Relaxed structures: P-3m1 Ta2C(01-11) on F-43m ZnSe(110)

5 cells of Ta2C(01-11) on 4 of ZnSe(110), with [5-1-4-3] along [1-1-1]; the film is strained by +2.9% and +0.4% in the plane and −0.8% along its normal. The learned potential PET-MAD placed the film on the substrate, for up to three pairs of terminations. DFT then relaxed up to 6 Å on each side of the interface, with the rest of the substrate held and the rest of the film rigid, and the same atoms of each slab alone.

The interface (25 C, 40 Se, 50 Ta and 40 Zn atoms), relaxed in r2SCAN+rVV10:
155
Lattice="7.9828 5.6447 0 -7.9828 5.6447 0 0 0 43.2" pbc="T T F"
Se -3.995 4.356 6.737
Se -0.003 4.356 6.737
Se 3.988 4.356 6.737
Se -0.003 10.001 6.737
Zn -2 3.236 7.369
Zn 1.991 3.236 7.369
Zn -2 8.88 7.369
Zn 1.991 8.88 7.369
Zn -3.991 5.633 8.805
Zn 0.001 5.633 8.805
Zn 3.992 5.633 8.805
Zn 0.001 11.277 8.805
Se -5.988 7.052 8.906
Se -1.996 7.052 8.906
Se 1.995 7.052 8.906
Se 5.987 7.052 8.906
Zn -1.994 2.833 10.905
Zn 1.997 2.833 10.905
Se -3.991 4.252 10.861
Se 0 4.252 10.861
Se 3.992 4.252 10.861
Zn -1.994 8.478 10.905
Zn 1.997 8.478 10.905
Se 0 9.897 10.861
Zn 0 0 12.875
Se -1.996 1.411 12.875
Se 1.996 1.411 12.875
Zn -3.991 5.645 12.875
Zn 0 5.645 12.875
Zn 3.991 5.645 12.875
Se -1.996 7.056 12.875
Se 1.996 7.056 12.875
Zn -1.996 2.822 14.87
Zn 1.996 2.822 14.87
Se -3.991 4.234 14.87
Se 0 4.234 14.87
Se 3.991 4.233 14.87
Zn -1.996 8.467 14.87
Zn 1.996 8.467 14.87
Se 0 9.878 14.87
Zn 0 0 16.866
Se -1.996 1.411 16.866
Se 1.996 1.411 16.866
Zn -3.991 5.645 16.866
Zn 0 5.645 16.866
Zn 3.991 5.645 16.866
Se -1.996 7.056 16.866
Se 1.996 7.056 16.866
Zn -1.996 2.822 18.862
Zn 1.996 2.822 18.862
Se -3.991 4.234 18.862
Se 0 4.234 18.862
Se 3.991 4.233 18.862
Zn -1.996 8.467 18.862
Zn 1.996 8.467 18.862
Se 0 9.878 18.862
Zn 3.982 5.764 20.735
Se -1.96 1.405 20.84
Zn -7.957 5.639 20.852
Zn -3.982 5.645 20.873
Zn -0.016 5.626 20.867
Se -5.983 7.049 20.864
Se -1.982 7.053 20.878
Se 1.954 7.068 20.867
Se 4 4.223 22.569
Zn 1.985 2.887 22.79
Se -4.014 4.141 22.808
Zn -1.955 8.555 22.791
Zn -1.983 2.712 22.906
Se -0.046 4.242 22.894
Se 0.093 9.919 22.893
Zn 1.986 8.355 22.965
Zn 4.019 5.174 24.72
Zn -3.52 4.785 25.037
Se 2.13 6.994 25.016
Se 5.92 6.96 24.976
Zn 0.416 10.915 25.048
Se 2.252 2.039 25.078
Zn -0.961 4.78 25.052
Se -2.157 7.766 25.114
Ta 4.036 3.235 26.814
Ta -2.284 3.176 26.916
Ta 2.433 8.831 26.921
C 0.85 10.29 26.94
Ta 0.868 3.22 26.978
C -3.973 4.636 27.005
C -0.681 4.672 27.043
Ta -0.758 8.873 26.99
C 2.426 4.676 27.067
C 5.648 4.67 27.099
Ta -5.545 6.131 27.244
Ta 4.05 6.154 27.197
Ta -2.327 6.145 27.259
Ta 0.879 6.152 27.28
Ta 7.173 6.17 27.292
Ta -3.935 4.472 29.234
Ta 2.46 4.459 29.246
Ta 0.848 10.141 29.225
Ta -0.743 4.488 29.26
Ta 5.621 4.46 29.257
C -5.535 6.003 29.367
C -2.342 6.009 29.375
C 0.858 6 29.39
C 4.039 6.007 29.36
C 7.232 6 29.403
Ta -3.943 7.547 29.544
Ta 2.455 7.549 29.549
Ta -2.35 1.912 29.558
Ta 0.852 1.899 29.577
Ta -0.751 7.55 29.578
Ta -5.538 5.76 31.531
Ta -2.345 5.76 31.531
Ta 0.849 5.76 31.531
Ta 4.042 5.76 31.531
Ta 7.235 5.76 31.531
C 0.848 1.654 31.72
C -3.941 7.298 31.72
C -0.748 7.298 31.72
C 2.445 7.298 31.72
C 5.638 7.298 31.72
Ta -3.942 3.187 31.912
Ta -0.749 3.187 31.912
Ta 2.444 3.187 31.912
Ta -2.345 8.832 31.912
Ta 0.848 8.832 31.912
Ta 0.848 1.421 33.888
Ta -3.941 7.066 33.888
Ta -0.748 7.066 33.888
Ta 2.445 7.066 33.888
Ta 5.638 7.066 33.888
C -3.94 2.948 34.074
C -0.747 2.948 34.074
C 2.446 2.947 34.074
C -2.344 8.592 34.074
C 0.849 8.592 34.074
Ta -5.535 4.47 34.19
Ta -2.342 4.47 34.19
Ta 0.851 4.47 34.19
Ta 4.044 4.47 34.19
Ta -0.746 10.115 34.19
Ta -3.942 2.835 36.172
Ta -0.749 2.835 36.172
Ta 2.444 2.835 36.172
Ta -2.346 8.48 36.172
Ta 0.847 8.48 36.172
Ta -7.132 5.762 36.429
Ta -3.939 5.762 36.429
Ta -0.746 5.762 36.429
Ta 2.447 5.762 36.429
Ta 5.64 5.762 36.429
C -5.536 4.324 36.477
C -2.343 4.324 36.477
C 0.85 4.324 36.477
C 4.043 4.324 36.477
C -0.747 9.969 36.477

The strained slab of P-3m1 Ta2C(01-11) alone (25 C and 50 Ta atoms), relaxed in r2SCAN+rVV10:
75
Lattice="7.9828 5.6447 0 -7.9828 5.6447 0 0 0 23.04" pbc="T T F"
C -3.94 4.728 6.72
C -0.747 4.728 6.72
C 2.446 4.728 6.72
C 5.639 4.727 6.72
C 0.849 10.372 6.72
Ta -2.344 3.254 6.794
Ta 0.849 3.254 6.794
Ta 4.043 3.254 6.794
Ta -0.747 8.899 6.794
Ta 2.446 8.899 6.794
Ta -0.747 0.544 7.06
Ta -5.537 6.189 7.06
Ta -2.344 6.189 7.06
Ta 0.85 6.189 7.06
Ta 4.043 6.189 7.06
Ta -3.94 4.51 9.021
Ta -0.747 4.51 9.021
Ta 2.446 4.51 9.021
Ta 5.639 4.51 9.021
Ta 0.85 10.154 9.021
C -5.537 6.041 9.179
C -2.344 6.041 9.179
C 0.849 6.041 9.179
C 4.042 6.041 9.179
C 7.236 6.041 9.179
Ta -2.344 1.937 9.375
Ta 0.849 1.937 9.375
Ta -3.94 7.582 9.375
Ta -0.747 7.582 9.375
Ta 2.446 7.582 9.375
Ta -5.537 5.787 11.331
Ta -2.344 5.787 11.331
Ta 0.85 5.787 11.331
Ta 4.043 5.787 11.331
Ta 7.236 5.787 11.331
C -2.344 1.68 11.52
C 0.849 1.68 11.52
C -3.94 7.325 11.52
C -0.747 7.325 11.52
C 2.446 7.325 11.52
Ta -3.941 3.214 11.711
Ta -0.748 3.214 11.711
Ta 2.445 3.214 11.711
Ta -2.344 8.858 11.711
Ta 0.849 8.858 11.711
Ta 0.849 1.447 13.688
Ta -3.94 7.092 13.688
Ta -0.747 7.092 13.688
Ta 2.446 7.092 13.688
Ta 5.639 7.092 13.688
C -3.939 2.974 13.873
C -0.746 2.974 13.873
C 2.447 2.974 13.873
C -2.343 8.619 13.873
C 0.85 8.619 13.873
Ta -5.534 4.496 13.989
Ta -2.341 4.496 13.989
Ta 0.852 4.496 13.989
Ta 4.045 4.496 13.989
Ta -0.745 10.141 13.989
Ta -3.942 2.862 15.971
Ta -0.748 2.862 15.971
Ta 2.445 2.861 15.971
Ta -2.345 8.506 15.971
Ta 0.848 8.506 15.971
Ta -7.131 5.788 16.229
Ta -3.938 5.788 16.229
Ta -0.745 5.788 16.229
Ta 2.448 5.788 16.229
Ta 5.641 5.788 16.229
C -5.535 4.35 16.276
C -2.342 4.35 16.276
C 0.851 4.35 16.276
C 4.044 4.35 16.276
C -0.745 9.995 16.276
